Relaxed structures from a DFT study of these cases:
- tricarbonyl(cycloheptatriene)molybdenum adsorbed on a full inhibitor layer of ethanol (bound by EtOH + OH* → C2H5O* + H2O; 5.4 per nm²) on amorphous Al2O3 with 7.2 OH per nm²
- the reaction [C2H5O]* + Mo(cht)(CO)3 → [C2H5O]Mo(cht)(CO)2* + CO (Mo(cht)(CO)3 = tricarbonyl(cycloheptatriene)molybdenum) at a full inhibitor layer of ethanol (bound by EtOH + OH* → C2H5O* + H2O; 5.4 per nm²) on amorphous Al2O3 with 7.2 OH per nm²
- the reaction Mo(cht)(CO)3 → Mo(cht)(CO)2* + CO (Mo(cht)(CO)3 = tricarbonyl(cycloheptatriene)molybdenum) at a full inhibitor layer of ethanol (bound by EtOH + OH* → C2H5O* + H2O; 5.4 per nm²) on amorphous Al2O3 with 7.2 OH per nm²
- tricarbonyl(cycloheptatriene)molybdenum adsorbed on a full inhibitor layer of ethanol (bound by EtOH + OH* → C2H5O* + H2O; 5.4 per nm²), less one molecule per cell, on amorphous Al2O3 with 7.2 OH per nm²
- the reaction [C2H5O]* + Mo(cht)(CO)3 → [C2H5O]Mo(cht)(CO)2* + CO (Mo(cht)(CO)3 = tricarbonyl(cycloheptatriene)molybdenum) at a full inhibitor layer of ethanol (bound by EtOH + OH* → C2H5O* + H2O; 5.4 per nm²), less one molecule per cell, on amorphous Al2O3 with 7.2 OH per nm²
- the reaction Mo(cht)(CO)3 → Mo(cht)(CO)2* + CO (Mo(cht)(CO)3 = tricarbonyl(cycloheptatriene)molybdenum) at a full inhibitor layer of ethanol (bound by EtOH + OH* → C2H5O* + H2O; 5.4 per nm²), less one molecule per cell, on amorphous Al2O3 with 7.2 OH per nm²

They can include metastable forms and reference structures, such as a clean host or a free molecule. Learned potentials proposed many of the starting structures, and made any amorphous part.

A slab (Al36C12H38O61), relaxed in r2SCAN+rVV10 with the first 52 atoms held:
147
Lattice="10.3634 0 0 -0.0736 10.699 0 0 0 27.5" pbc="T T F"
H 0.559 4.656 6
H 9.607 0.713 6.199
H 5.632 10.403 6.731
O 0.467 5.129 6.829
O 9.748 10.666 6.761
H 9.216 6.821 7.071
O 5.081 10.394 7.52
H 5.85 3.325 7.611
H 1.074 0.032 7.696
O 8.667 6.339 7.703
O 9.895 2.857 7.856
O 7.309 9.059 7.923
O 7.394 1.112 8.008
O 5.21 2.731 8.013
O 2.407 3.369 8.13
Al 9.449 4.684 8.081
Al 1.776 5.05 8.104
O 2.843 6.349 8.106
Al 8.641 10.293 8.097
O 1.708 0.529 8.281
Al 1.059 2.227 8.485
Al 5.694 1.061 8.626
O 7.882 4.029 8.639
O 9.609 8.793 8.656
Al 8.473 2.212 8.85
Al 5.698 9.097 8.78
Al 8.071 7.672 8.858
O 3.776 9.044 9.201
Al 3.864 3.176 9.336
O 0.419 4.942 9.326
O 9.387 0.712 9.424
Al 3.141 7.388 9.432
O 4.031 1.361 9.509
O 6.329 7.542 9.528
Al 2.936 10.63 9.5
O 5.972 10.427 9.972
Al 6.879 4.149 10.114
O 0.801 2.328 10.245
O 5.134 4.168 10.174
Al 10.305 8.272 10.16
O 1.593 7.613 10.329
O 9.011 7.104 10.36
O 7.605 2.534 10.503
O 2.728 4.054 10.619
Al 0.226 0.58 10.739
O 4.096 6.629 10.674
Al 0.954 4.024 10.781
O 1.936 10.629 10.955
O 7.274 5.504 11.122
Al 5.875 6.843 11.183
O 9.971 9.604 11.252
Al 4.009 4.947 11.604
Al 5.877 10.115 11.641
Al 8.896 5.925 11.699
O 10.081 4.568 11.96
Al 8.001 1.818 12.098
Al 2.001 7.29 12.077
O 9.718 1.301 12.202
O 6.369 8.454 12.21
O 4.384 10.564 12.497
O 6.871 0.541 12.6
O 2.483 5.654 12.565
O 5.234 5.962 12.616
O 0.297 7.442 12.669
Al 2.554 10.425 12.684
O 4.453 3.592 12.802
Al 10.113 9.15 12.903
O 2.755 8.552 13.057
O 7.566 3.125 13.159
O 2.295 1.473 13.337
O 8.642 5.939 13.506
O 0.905 10.256 13.52
Al 0.371 1.244 13.725
Al 3.501 2.563 13.85
Al 5.984 3.354 13.791
Al 9.737 4.368 13.847
Al 7.091 8.526 13.897
Al 5.4 0.243 14.027
O 8.841 8.61 13.959
O 0.147 2.884 14.337
Al 2.281 5.426 14.289
Al 5.131 6.171 14.317
Al 9.962 7.067 14.444
O 5.065 1.914 14.496
O 0.59 5.544 14.571
O 6.503 7.145 14.785
O 6.641 9.993 14.831
O 2.889 3.871 14.95
O 6.013 4.731 14.924
O 3.494 6.619 14.869
Al 2.854 8.388 14.927
O 3.924 10.004 14.901
O 9.453 0.802 14.972
Al 7.635 5.622 15.057
O 0.987 8.078 15.178
O 8.634 4.168 15.36
Al 9.239 2.51 15.726
Al 8.04 10.68 15.74
O 8.857 6.739 15.893
H 3.957 10.055 15.875
H 0.745 8.604 15.951
O 7.606 1.652 16.252
H 1.426 3.366 16.339
C 2.426 3.791 16.346
H 2.381 4.824 16.713
O 3.047 8.661 16.683
H 5.674 1.792 16.885
H 3.397 1.946 16.875
O 8.45 9.632 17.046
C 6.666 2.081 17.232
O 10.146 2.445 17.215
C 3.371 2.992 17.192
H 4.377 3.406 17.155
H 9.903 5.541 17.199
C 9.284 6.442 17.22
H 6.692 3.176 17.257
H 4.521 6.483 17.381
H 2.069 6.983 17.399
H 0.088 9.29 17.475
H 9.889 7.274 17.584
H 7.464 5.406 17.748
C 2.799 7.749 17.716
H 9.976 0.227 17.788
C 9.588 9.877 17.845
C 8.066 6.255 18.097
H 7.455 7.159 18.08
H 3.017 3.012 18.224
C 4.073 7.068 18.189
H 0.552 4.024 18.292
C 10.209 3.18 18.395
H 4.803 7.813 18.509
H 6.855 0.407 18.573
C 6.93 1.496 18.602
H 9.237 3.637 18.643
H 2.336 8.279 18.562
H 7.926 1.761 18.956
H 3.87 6.397 19.029
H 8.352 6.035 19.128
H 1.241 1.811 19.303
H 6.194 1.878 19.314
C 9.351 9.485 19.291
H 9.066 8.436 19.374
C 0.308 2.317 19.559
H 8.55 10.084 19.727
H 9.937 1.547 19.8
H 10.258 9.645 19.88
H 0.473 2.925 20.452

A slab (Al36C22H46MoO64), relaxed in r2SCAN+rVV10 with the first 52 atoms held:
169
Lattice="10.3634 0 0 -0.0736 10.699 0 0 0 32.5" pbc="T T F"
H 0.559 4.656 6
H 9.607 0.713 6.199
H 5.632 10.403 6.731
O 0.467 5.129 6.829
O 9.748 10.666 6.761
H 9.216 6.821 7.071
O 5.081 10.394 7.52
H 5.85 3.325 7.611
H 1.074 0.032 7.696
O 8.667 6.339 7.703
O 9.895 2.857 7.856
O 7.309 9.059 7.923
O 7.394 1.112 8.008
O 5.21 2.731 8.013
O 2.407 3.369 8.13
Al 9.449 4.684 8.081
Al 1.776 5.05 8.104
O 2.843 6.349 8.106
Al 8.641 10.293 8.097
O 1.708 0.529 8.281
Al 1.059 2.227 8.485
Al 5.694 1.061 8.626
O 7.882 4.029 8.639
O 9.609 8.793 8.656
Al 8.473 2.212 8.85
Al 5.698 9.097 8.78
Al 8.071 7.672 8.858
O 3.776 9.044 9.201
Al 3.864 3.176 9.336
O 0.419 4.942 9.326
O 9.387 0.712 9.424
Al 3.141 7.388 9.432
O 4.031 1.361 9.509
O 6.329 7.542 9.528
Al 2.936 10.63 9.5
O 5.972 10.427 9.972
Al 6.879 4.149 10.114
O 0.801 2.328 10.245
O 5.134 4.168 10.174
Al 10.305 8.272 10.16
O 1.593 7.613 10.329
O 9.011 7.104 10.36
O 7.605 2.534 10.503
O 2.728 4.054 10.619
Al 0.226 0.58 10.739
O 4.096 6.629 10.674
Al 0.954 4.024 10.781
O 1.936 10.629 10.955
O 7.274 5.504 11.122
Al 5.875 6.843 11.183
O 9.971 9.604 11.252
Al 4.009 4.947 11.604
Al 5.865 10.116 11.645
Al 8.894 5.922 11.699
O 10.09 4.575 11.966
Al 8 1.812 12.098
Al 2.014 7.304 12.095
O 9.713 1.288 12.213
O 6.373 8.456 12.211
O 2.477 5.647 12.549
O 4.363 10.532 12.531
O 6.855 0.547 12.588
O 5.242 5.955 12.6
O 0.314 7.465 12.694
Al 2.518 10.406 12.702
O 4.45 3.591 12.799
Al 10.089 9.157 12.895
O 2.758 8.555 13.106
O 7.57 3.122 13.154
O 2.278 1.451 13.344
O 8.667 5.965 13.504
O 0.868 10.248 13.542
Al 0.326 1.225 13.772
Al 3.492 2.545 13.819
Al 5.988 3.341 13.777
Al 9.752 4.394 13.854
Al 7.102 8.547 13.896
Al 5.353 0.224 14.038
O 8.85 8.624 13.984
O 0.114 2.883 14.344
Al 2.303 5.389 14.269
Al 5.163 6.168 14.291
O 5.043 1.897 14.479
Al 10.01 7.102 14.468
O 0.624 5.569 14.587
O 3.517 6.596 14.796
O 6.52 7.158 14.777
O 6.595 10.001 14.813
O 2.88 3.828 14.943
O 6.047 4.736 14.883
O 9.363 0.826 15.004
Al 2.901 8.329 15.017
O 3.892 9.937 15.03
Al 7.662 5.661 15.052
O 1.041 8.12 15.282
O 8.652 4.224 15.358
Al 9.188 2.557 15.744
H 0.732 8.919 15.738
Al 7.976 0.089 15.771
O 8.894 6.779 15.902
H 3.973 10.136 15.979
H 1.418 2.9 16.089
O 7.49 1.793 16.162
C 2.294 3.509 16.26
O 1.412 0.229 16.454
H 6.043 3.175 16.572
H 3.634 1.895 16.689
H 1.964 4.455 16.691
H 4.643 5.305 16.822
H 2.496 6.276 16.929
O 3.293 8.182 16.873
C 6.486 2.295 17.039
H 5.702 1.538 17.106
H 5.374 6.88 17.123
C 3.258 2.804 17.159
H 9.944 5.525 17.159
C 9.417 6.482 17.201
O 7.993 9.826 17.188
O 9.975 2.506 17.288
C 1.908 10.539 17.412
H 4.097 3.427 17.461
C 4.611 6.181 17.468
C 3.249 6.874 17.451
H 10.135 7.26 17.463
H 9.577 0.292 18.017
H 2.709 2.492 18.048
H 7.582 5.638 17.958
H 9.799 9.261 17.975
H 7.742 7.401 18.141
C 9.025 10.014 18.149
C 8.279 6.453 18.19
H 6.003 10.373 18.233
H 7.781 3.417 18.331
H 0.875 3.764 18.314
C 7.006 2.658 18.408
C 10.288 3.217 18.436
H 4.887 5.853 18.473
H 2.885 6.958 18.474
H 9.545 3.998 18.662
Mo 2.972 9.591 18.67
H 5.715 8.143 18.819
H 4.695 1.511 18.862
H 7.422 1.792 18.923
H 6.196 3.07 19.016
C 5.229 10.19 18.97
H 8.646 6.3 19.207
C 1.394 8.601 19.312
C 4.495 0.574 19.362
H 0.729 1.474 19.416
C 5.128 8.835 19.412
C 0.048 2.299 19.641
C 8.52 9.886 19.573
H 8.08 8.906 19.76
H 7.766 10.641 19.801
H 9.445 1.867 19.901
O 0.572 8.006 19.878
C 3.346 0.578 20.188
H 2.759 1.489 20.168
C 2.492 4.902 20.188
H 9.349 10.017 20.272
C 4.305 8.293 20.37
H 0.417 2.845 20.514
H 4.315 7.211 20.456
C 2.743 10.165 20.863
O 1.852 5.278 21.035
H 1.777 10.329 21.33
C 3.591 9.059 21.454
H 2.935 8.37 21.989
H 4.304 9.457 22.189

A slab (Al36C21H46MoO63), relaxed in r2SCAN+rVV10 with the first 52 atoms held:
167
Lattice="10.3634 0 0 -0.0736 10.699 0 0 0 32.5" pbc="T T F"
H 0.559 4.656 6
H 9.607 0.713 6.199
H 5.632 10.403 6.731
O 0.467 5.129 6.829
O 9.748 10.666 6.761
H 9.216 6.821 7.071
O 5.081 10.394 7.52
H 5.85 3.325 7.611
H 1.074 0.032 7.696
O 8.667 6.339 7.703
O 9.895 2.857 7.856
O 7.309 9.059 7.923
O 7.394 1.112 8.008
O 5.21 2.731 8.013
O 2.407 3.369 8.13
Al 9.449 4.684 8.081
Al 1.776 5.05 8.104
O 2.843 6.349 8.106
Al 8.641 10.293 8.097
O 1.708 0.529 8.281
Al 1.059 2.227 8.485
Al 5.694 1.061 8.626
O 7.882 4.029 8.639
O 9.609 8.793 8.656
Al 8.473 2.212 8.85
Al 5.698 9.097 8.78
Al 8.071 7.672 8.858
O 3.776 9.044 9.201
Al 3.864 3.176 9.336
O 0.419 4.942 9.326
O 9.387 0.712 9.424
Al 3.141 7.388 9.432
O 4.031 1.361 9.509
O 6.329 7.542 9.528
Al 2.936 10.63 9.5
O 5.972 10.427 9.972
Al 6.879 4.149 10.114
O 0.801 2.328 10.245
O 5.134 4.168 10.174
Al 10.305 8.272 10.16
O 1.593 7.613 10.329
O 9.011 7.104 10.36
O 7.605 2.534 10.503
O 2.728 4.054 10.619
Al 0.226 0.58 10.739
O 4.096 6.629 10.674
Al 0.954 4.024 10.781
O 1.936 10.629 10.955
O 7.274 5.504 11.122
Al 5.875 6.843 11.183
O 9.971 9.604 11.252
Al 4.009 4.947 11.604
Al 5.865 10.117 11.646
Al 8.893 5.923 11.699
O 10.089 4.576 11.965
Al 8 1.812 12.099
Al 2.013 7.304 12.095
O 9.714 1.288 12.212
O 6.372 8.457 12.211
O 2.476 5.647 12.548
O 4.363 10.532 12.535
O 6.856 0.547 12.589
O 5.242 5.954 12.6
O 0.313 7.465 12.694
Al 2.518 10.405 12.702
O 4.453 3.589 12.796
Al 10.089 9.158 12.895
O 2.757 8.554 13.107
O 7.571 3.122 13.156
O 2.279 1.45 13.343
O 8.665 5.966 13.504
O 0.869 10.248 13.541
Al 0.328 1.226 13.771
Al 3.494 2.543 13.816
Al 5.989 3.341 13.779
Al 9.75 4.394 13.854
Al 7.101 8.546 13.897
Al 5.355 0.222 14.042
O 8.848 8.626 13.981
O 0.116 2.885 14.342
Al 2.301 5.389 14.268
Al 5.16 6.168 14.291
O 5.045 1.896 14.482
Al 10.007 7.102 14.467
O 0.623 5.569 14.587
O 3.514 6.595 14.797
O 6.515 7.158 14.777
O 6.598 10.001 14.817
O 2.883 3.827 14.938
O 6.045 4.736 14.885
O 9.366 0.827 15.003
Al 2.897 8.328 15.019
O 3.896 9.931 15.035
Al 7.659 5.661 15.052
O 1.036 8.121 15.281
O 8.652 4.225 15.358
Al 9.192 2.559 15.743
H 0.727 8.916 15.743
Al 7.983 0.086 15.771
O 8.886 6.786 15.895
H 3.98 10.126 15.985
H 1.415 2.918 16.092
O 7.498 1.789 16.169
C 2.301 3.514 16.257
O 1.411 0.242 16.451
H 6.071 3.184 16.598
H 3.615 1.877 16.686
H 1.987 4.465 16.689
H 4.587 5.289 16.811
H 2.45 6.286 16.921
O 3.276 8.178 16.878
H 5.704 1.543 17.101
C 6.499 2.29 17.052
H 5.335 6.85 17.136
C 3.26 2.796 17.152
H 9.966 5.602 17.194
C 9.384 6.528 17.21
O 8.013 9.822 17.189
O 9.986 2.519 17.285
H 4.115 3.404 17.44
C 1.901 10.548 17.41
C 4.561 6.156 17.469
C 3.208 6.868 17.452
H 10.046 7.348 17.49
H 7.568 5.596 17.908
H 9.515 0.372 18.045
H 2.711 2.498 18.046
H 9.851 9.368 17.981
H 7.643 7.365 18.104
C 8.219 6.441 18.165
C 9.026 10.063 18.16
H 5.995 10.331 18.232
H 0.869 3.823 18.279
C 7.022 2.618 18.429
C 10.293 3.262 18.415
H 7.802 3.371 18.371
H 4.83 5.816 18.472
H 2.841 6.951 18.473
H 9.536 4.033 18.627
Mo 2.958 9.593 18.671
H 4.712 1.488 18.846
H 5.674 8.105 18.832
H 7.429 1.737 18.923
H 6.215 3.022 19.046
C 5.219 10.161 18.971
H 8.561 6.298 19.191
C 1.38 8.603 19.319
C 4.499 0.559 19.354
H 0.756 1.546 19.422
C 5.099 8.81 19.421
C 0.076 2.373 19.641
C 8.523 9.88 19.579
H 8.144 8.871 19.745
H 7.724 10.582 19.818
H 9.48 1.942 19.93
O 0.562 8.011 19.891
C 3.349 0.584 20.178
H 2.773 1.502 20.152
H 9.34 10.047 20.283
C 4.265 8.288 20.381
H 0.464 2.946 20.489
H 4.248 7.206 20.471
C 2.732 10.184 20.86
H 1.767 10.36 21.325
C 3.571 9.076 21.462
H 2.912 8.403 22.013
H 4.295 9.476 22.185

A slab (Al36C20H42MoO64), relaxed in r2SCAN+rVV10 with the first 52 atoms held:
163
Lattice="10.3634 0 0 -0.0736 10.699 0 0 0 32.5" pbc="T T F"
H 0.559 4.656 6
H 9.607 0.713 6.199
H 5.632 10.403 6.731
O 0.467 5.129 6.829
O 9.748 10.666 6.761
H 9.216 6.821 7.071
O 5.081 10.394 7.52
H 5.85 3.325 7.611
H 1.074 0.032 7.696
O 8.667 6.339 7.703
O 9.895 2.857 7.856
O 7.309 9.059 7.923
O 7.394 1.112 8.008
O 5.21 2.731 8.013
O 2.407 3.369 8.13
Al 9.449 4.684 8.081
Al 1.776 5.05 8.104
O 2.843 6.349 8.106
Al 8.641 10.293 8.097
O 1.708 0.529 8.281
Al 1.059 2.227 8.485
Al 5.694 1.061 8.626
O 7.882 4.029 8.639
O 9.609 8.793 8.656
Al 8.473 2.212 8.85
Al 5.698 9.097 8.78
Al 8.071 7.672 8.858
O 3.776 9.044 9.201
Al 3.864 3.176 9.336
O 0.419 4.942 9.326
O 9.387 0.712 9.424
Al 3.141 7.388 9.432
O 4.031 1.361 9.509
O 6.329 7.542 9.528
Al 2.936 10.63 9.5
O 5.972 10.427 9.972
Al 6.879 4.149 10.114
O 0.801 2.328 10.245
O 5.134 4.168 10.174
Al 10.305 8.272 10.16
O 1.593 7.613 10.329
O 9.011 7.104 10.36
O 7.605 2.534 10.503
O 2.728 4.054 10.619
Al 0.226 0.58 10.739
O 4.096 6.629 10.674
Al 0.954 4.024 10.781
O 1.936 10.629 10.955
O 7.274 5.504 11.122
Al 5.875 6.843 11.183
O 9.971 9.604 11.252
Al 4.009 4.947 11.604
Al 5.879 10.122 11.64
Al 8.891 5.927 11.72
O 10.074 4.564 11.96
Al 8.015 1.818 12.092
Al 2.009 7.273 12.079
O 9.724 1.294 12.207
O 6.364 8.454 12.196
O 4.381 10.564 12.497
O 6.869 0.558 12.588
O 2.488 5.638 12.583
O 5.229 5.979 12.62
O 4.53 3.574 12.736
O 0.304 7.439 12.678
Al 2.549 10.413 12.68
Al 10.119 9.149 12.903
O 2.76 8.543 13.054
O 7.636 3.116 13.191
O 2.295 1.473 13.298
O 8.634 5.933 13.538
O 0.906 10.256 13.528
Al 0.372 1.246 13.729
Al 3.543 2.549 13.732
Al 6.031 3.362 13.783
Al 9.673 4.352 13.859
Al 7.085 8.503 13.868
O 8.831 8.627 13.941
Al 5.388 0.241 14.024
Al 2.269 5.4 14.312
Al 5.151 6.16 14.323
O 0.115 2.875 14.36
Al 9.972 7.04 14.435
O 5.075 1.92 14.474
O 0.577 5.508 14.584
O 6.501 7.163 14.823
O 6.627 9.98 14.791
O 2.885 3.802 14.857
O 6.025 4.724 14.908
O 3.504 6.59 14.881
Al 2.867 8.364 14.921
O 3.907 10.002 14.904
O 9.467 0.794 15.01
O 1.019 8.055 15.168
Al 7.632 5.657 15.252
O 8.627 4.182 15.417
Al 9.228 2.512 15.75
Al 8.032 10.644 15.685
O 8.925 6.829 15.934
H 3.948 10.052 15.876
H 2.543 2.179 16.1
H 0.838 8.358 16.066
C 2.523 3.274 16.171
O 7.575 1.582 16.289
H 8.592 7.683 16.286
H 1.496 3.549 16.386
O 3.059 8.624 16.692
H 4.909 1.114 16.858
H 4.524 3.533 16.907
O 8.401 9.418 16.866
C 3.501 3.766 17.205
H 0.033 9.908 17.2
O 10.02 2.56 17.316
H 3.42 4.847 17.343
O 6.918 5.735 17.271
H 6.494 2.949 17.352
H 0.199 5.224 17.422
H 2.206 6.879 17.414
C 6.823 1.907 17.452
C 5.644 0.979 17.652
C 2.926 7.668 17.701
C 9.527 9.479 17.727
H 5.895 10.634 17.676
H 3.891 7.155 17.871
H 9.784 8.452 18.018
H 3.278 3.274 18.154
H 8.65 3.849 18.194
H 7.489 1.851 18.321
C 9.678 3.475 18.32
C 0.237 4.683 18.371
C 6.882 5.933 18.418
H 5.154 1.186 18.607
H 1.266 4.379 18.571
H 9.241 0.667 18.681
H 1.474 8.755 18.871
C 2.461 8.31 18.996
C 9.254 10.315 18.962
H 10.293 5.368 19.164
H 9.703 2.96 19.298
H 5.033 3.885 19.271
H 3.155 9.095 19.298
H 8.333 9.981 19.446
H 10.075 10.224 19.678
H 2.392 7.572 19.802
O 5.573 9.062 19.964
H 3.613 5.553 20.148
C 5.966 7.986 20.062
H 7.04 3.055 20.196
C 5.283 4.281 20.249
Mo 6.693 6.156 20.339
C 8.488 6.976 20.415
O 9.542 7.436 20.493
C 6.548 3.839 20.761
C 4.449 5.25 20.769
C 7.305 4.413 21.791
H 8.3 4.008 21.929
C 4.431 5.667 22.219
H 3.672 6.438 22.35
C 6.968 5.553 22.599
C 5.77 6.236 22.622
H 4.151 4.827 22.867
H 7.8 5.991 23.139
H 5.763 7.175 23.162

A slab (Al36C20H42MoO64), relaxed in r2SCAN+rVV10 with the first 52 atoms held:
163
Lattice="10.3634 0 0 -0.0736 10.699 0 0 0 32.5" pbc="T T F"
H 0.559 4.656 6
H 9.607 0.713 6.199
H 5.632 10.403 6.731
O 0.467 5.129 6.829
O 9.748 10.666 6.761
H 9.216 6.821 7.071
O 5.081 10.394 7.52
H 5.85 3.325 7.611
H 1.074 0.032 7.696
O 8.667 6.339 7.703
O 9.895 2.857 7.856
O 7.309 9.059 7.923
O 7.394 1.112 8.008
O 5.21 2.731 8.013
O 2.407 3.369 8.13
Al 9.449 4.684 8.081
Al 1.776 5.05 8.104
O 2.843 6.349 8.106
Al 8.641 10.293 8.097
O 1.708 0.529 8.281
Al 1.059 2.227 8.485
Al 5.694 1.061 8.626
O 7.882 4.029 8.639
O 9.609 8.793 8.656
Al 8.473 2.212 8.85
Al 5.698 9.097 8.78
Al 8.071 7.672 8.858
O 3.776 9.044 9.201
Al 3.864 3.176 9.336
O 0.419 4.942 9.326
O 9.387 0.712 9.424
Al 3.141 7.388 9.432
O 4.031 1.361 9.509
O 6.329 7.542 9.528
Al 2.936 10.63 9.5
O 5.972 10.427 9.972
Al 6.879 4.149 10.114
O 0.801 2.328 10.245
O 5.134 4.168 10.174
Al 10.305 8.272 10.16
O 1.593 7.613 10.329
O 9.011 7.104 10.36
O 7.605 2.534 10.503
O 2.728 4.054 10.619
Al 0.226 0.58 10.739
O 4.096 6.629 10.674
Al 0.954 4.024 10.781
O 1.936 10.629 10.955
O 7.274 5.504 11.122
Al 5.875 6.843 11.183
O 9.971 9.604 11.252
Al 4.009 4.947 11.604
Al 5.884 10.117 11.639
Al 8.889 5.933 11.721
O 10.076 4.574 11.959
Al 8.018 1.812 12.09
Al 2.007 7.271 12.08
O 9.728 1.292 12.205
O 6.373 8.454 12.204
O 4.389 10.567 12.491
O 6.879 0.545 12.596
O 2.491 5.638 12.591
O 5.225 5.984 12.617
O 4.526 3.568 12.727
O 0.304 7.441 12.682
Al 2.557 10.415 12.679
Al 10.122 9.15 12.906
O 2.763 8.543 13.048
O 7.634 3.11 13.181
O 2.3 1.475 13.297
O 8.637 5.948 13.542
O 0.913 10.257 13.528
Al 0.383 1.252 13.721
Al 3.546 2.55 13.738
Al 6.03 3.358 13.764
Al 9.686 4.367 13.852
Al 7.093 8.509 13.879
Al 5.404 0.245 14.02
O 8.841 8.63 13.961
O 0.127 2.886 14.338
Al 2.275 5.401 14.323
Al 5.151 6.166 14.318
Al 9.971 7.044 14.449
O 5.083 1.921 14.471
O 0.582 5.517 14.591
O 6.5 7.167 14.83
O 6.642 9.985 14.818
O 2.903 3.807 14.868
O 6.025 4.724 14.872
O 3.507 6.6 14.888
Al 2.869 8.371 14.911
O 3.921 10.008 14.884
O 9.475 0.805 14.997
Al 7.622 5.647 15.25
O 1.023 8.056 15.17
O 8.634 4.19 15.396
Al 9.234 2.526 15.726
Al 8.046 10.668 15.701
H 3.942 10.059 15.858
O 8.914 6.822 15.962
H 0.847 8.398 16.055
H 2.753 2.2 16.167
C 2.596 3.285 16.203
O 7.604 1.611 16.286
H 8.595 7.679 16.309
H 1.537 3.44 16.389
O 3.053 8.68 16.676
O 8.502 9.499 16.927
H 0.118 10.152 16.94
H 4.993 1.09 16.98
H 4.541 3.792 16.957
H 6.492 3.032 17.238
C 3.493 3.929 17.225
O 6.787 5.583 17.203
O 10.037 2.585 17.282
H 3.295 5 17.301
C 6.878 2.029 17.439
H 0.324 4.521 17.649
H 2.133 7.091 17.642
C 9.748 9.667 17.602
C 2.985 7.79 17.747
C 5.746 1.082 17.771
H 3.891 7.163 17.79
H 6.115 0.06 17.898
H 10.139 8.668 17.851
C 10.118 3.7 18.123
H 3.311 3.486 18.205
H 7.575 2.102 18.281
H 9.119 4.126 18.325
C 6.689 5.641 18.365
H 9.37 0.811 18.597
H 5.262 1.388 18.702
H 8.977 7.132 18.866
H 7.189 8.671 18.874
C 9.621 10.504 18.86
C 2.843 8.559 19.049
H 1.915 9.133 19.053
H 3.669 9.27 19.144
H 1.343 2.772 19.238
H 0.23 10.602 19.349
C 0.415 3.313 19.437
H 8.922 10.064 19.572
C 8.494 7.276 19.829
C 7.339 8.132 19.804
H 2.843 7.888 19.912
H 10.13 2.66 20.024
H 0.666 4.193 20.036
O 3.558 5.27 20.247
C 4.683 5.521 20.25
Mo 6.617 5.954 20.261
H 5.473 8.848 20.489
C 7.039 4.049 20.65
H 9.708 5.782 20.67
C 6.323 8.236 20.765
O 7.313 2.956 20.888
C 8.925 6.5 20.884
C 6.199 7.503 21.995
C 8.627 6.8 22.333
H 5.204 7.509 22.429
C 7.146 6.7 22.592
H 9.007 7.792 22.608
H 9.145 6.073 22.957
H 6.822 6.104 23.436
